Relaxed crystal structures

NbMoSe2I2 (Imm2), relaxed in r2SCAN+rVV10:
{"group": "Imm2", "cell": {"a": 7.425, "b": 7.744, "c": 10.639}, "sites": [["Nb", "4d", 0, 0.2027, 0], ["Mo", "4c", 0.1854, 0, 0.191], ["Se", "4c", 0.2599, 0, 0.9604], ["Se", "4d", 0, 0.2642, 0.2309], ["I", "4c", 0.2479, 0, 0.4662], ["I", "4d", 0, 0.262, 0.7181]]}

NbI4 (Cmc21), relaxed in r2SCAN+rVV10:
{"group": "Cmc2_1", "cell": {"a": 7.722, "b": 14.111, "c": 13.4}, "sites": [["Nb", "8b", 0.2133, 0.0831, 0.25], ["I", "4a", 0, 0.1784, 0.3816], ["I", "4a", 0, 0.9899, 0.1175], ["I", "4a", 0, 0.6642, 0.3643], ["I", "4a", 0, 0.503, 0.1354], ["I", "8b", 0.2458, 0.9295, 0.3688], ["I", "8b", 0.2444, 0.2366, 0.1292]]}

NbI3 (P63/mcm), relaxed in r2SCAN+rVV10:
{"group": "P6_3/mcm", "cell": {"a": 7.08, "c": 6.703}, "sites": [["Nb", "2b", 0, 0, 0], ["I", "6g", 0.3223, 0, 0.25]]}

NbMoI8 (Ccc2), relaxed in r2SCAN+rVV10:
{"group": "Ccc2", "cell": {"a": 11.412, "b": 8.062, "c": 16.235}, "sites": [["Mo", "4a", 0, 0, 0.5], ["Nb", "4c", 0.25, 0.25, 0.3521], ["I", "8d", -0.005, 0.2422, 0.6141], ["I", "8d", 0.2444, 0.0088, 0.4865], ["I", "8d", 0.0073, 0.2463, 0.3714], ["I", "8d", 0.2582, 0.0073, 0.2434]]}

NbI3 (Cc), relaxed in r2SCAN+rVV10:
{"group": "Cc", "cell": {"a": 11.943, "b": 6.702, "c": 13.815, "beta": 90.3}, "sites": [["Nb", "4a", 0.3197, 0.3922, 0.25], ["Nb", "4a", 0.1896, 0.7784, 0.2515], ["I", "4a", 0.3439, 0.6765, 0.3883], ["I", "4a", 0.1657, 0.4949, 0.1123], ["I", "4a", 1.0018, 0.6793, 0.3649], ["I", "4a", 0.0073, 0.9908, 0.1364], ["I", "4a", 0.1764, 0.1604, 0.3653], ["I", "4a", 0.3329, 0.0095, 0.1364]]}

Nb2SeI5 (Cc), relaxed in r2SCAN+rVV10:
{"group": "Cc", "cell": {"a": 11.838, "b": 6.635, "c": 13.546, "beta": 88.95}, "sites": [["Nb", "4a", 0.3197, 0.3964, 0.253], ["Nb", "4a", 0.1978, 0.7652, 0.2558], ["Se", "4a", 0.3354, 0.6621, 0.3787], ["I", "4a", 0.1701, 0.487, 0.1073], ["I", "4a", 0.0004, 0.6672, 0.3646], ["I", "4a", 0.0062, 0.9873, 0.1341], ["I", "4a", 0.1751, 0.1538, 0.3669], ["I", "4a", 0.3345, -0.0022, 0.1323]]}

Nb2I7 (C2), relaxed in r2SCAN+rVV10:
{"group": "C2", "cell": {"a": 11.373, "b": 8.04, "c": 14.451, "beta": 98.68}, "sites": [["Nb", "4c", 0.9823, 0.0295, 0.8454], ["Nb", "4c", 0.1514, 0.2353, 0.7256], ["I", "4c", 0.2241, 1.0041, 0.8652], ["I", "4c", 0.9131, 0.2726, 0.7154], ["I", "4c", 0.7231, -0.0041, 0.8629], ["I", "4c", 0.9198, 0.7739, 0.718], ["I", "4c", 0.1468, 1.0094, 0.5916], ["I", "4c", 0.1402, 0.494, 0.5963], ["I", "2a", 0, 0.2605, 0], ["I", "2a", 0, 0.7887, 0]]}

NbI4 (P-1), no spin, relaxed in r2SCAN+rVV10:
{"group": "P-1", "cell": {"a": 7.981, "b": 6.762, "c": 6.753, "alpha": 88.44, "beta": 89.64, "gamma": 88.07}, "sites": [["Nb", "2i", 0.1202, 0.7973, 0.0091], ["I", "2i", 0.127, 0.0944, 0.2689], ["I", "2i", 0.8653, 0.5807, 0.2131], ["I", "2i", 0.3528, 0.5992, 0.2548], ["I", "2i", 0.3587, 0.9124, 0.7603]]}

NbMoI8 (Cc), relaxed in r2SCAN+rVV10:
{"group": "Cc", "cell": {"a": 8.035, "b": 13.685, "c": 13.201, "beta": 92.83}, "sites": [["Mo", "4a", 0.019, 0.1837, 0.25], ["Nb", "4a", 0.2497, 0.4145, 0.2537], ["I", "4a", 0.9999, 0.3463, 0.3761], ["I", "4a", 0.264, 0.2473, 0.1272], ["I", "4a", 0.7662, 0.0921, 0.3658], ["I", "4a", 1.0012, 0.0075, 0.1378], ["I", "4a", 0.2389, 0.0997, 0.384], ["I", "4a", 0.7656, 0.2529, 0.1299], ["I", "4a", 0.4945, 0.3397, 0.3756], ["I", "4a", 0.017, 0.4942, 0.1227]]}

Nb3SeI6 (Cm), relaxed in r2SCAN+rVV10:
{"group": "Cm", "cell": {"a": 6.668, "b": 26.777, "c": 6.959, "beta": 90.72}, "sites": [["Nb", "4b", 0.072, 0.1401, 0], ["Nb", "4b", 0.442, 0.0858, 0.004], ["Nb", "4b", 0.4408, 0.1939, 0.0013], ["Se", "4b", 0.3207, 0.1408, 0.2754], ["I", "4b", 0.6667, 0.1404, 0.7392], ["I", "4b", 0.152, 0.0704, 0.724], ["I", "4b", 0.1391, 0.2175, 0.7367], ["I", "2a", 0.6344, 0, 0.7943], ["I", "2a", 0.319, 0, 0.2336], ["I", "4b", 0.8222, 0.0767, 0.2314], ["I", "4b", 0.8209, 0.2159, 0.2207]]}

Nb3Se2I4 (Cc), relaxed in r2SCAN+rVV10:
{"group": "Cc", "cell": {"a": 11.293, "b": 6.607, "c": 13.828, "beta": 89.89}, "sites": [["Nb", "4a", 0, 0.248, 0.25], ["Nb", "4a", 0.1211, 0.8862, 0.2492], ["Nb", "4a", 0.8659, 0.874, 0.2534], ["Se", "4a", -0.0053, 0.0013, 0.3902], ["Se", "4a", 0.1671, 0.1731, 0.1354], ["I", "4a", 0.8177, 0.1765, 0.1194], ["I", "4a", -0.0065, 0.6475, 0.1199], ["I", "4a", 0.3286, 0.0008, 0.3688], ["I", "4a", 0.6606, 0.0066, 0.369]]}

NbI3 (P63/mcm), relaxed in HSE06:
{"group": "P6_3/mcm", "cell": {"a": 8.025, "c": 6.604}, "sites": [["Nb", "2b", 0, 0, 0], ["I", "6g", 0.2879, 0, 0.25]]}

NbI3 (P63/mcm), relaxed in r2SCAN:
{"group": "P6_3/mcm", "cell": {"a": 7.489, "c": 6.537}, "sites": [["Nb", "2b", 0, 0, 0], ["I", "6g", 0.3125, 0, 0.25]]}
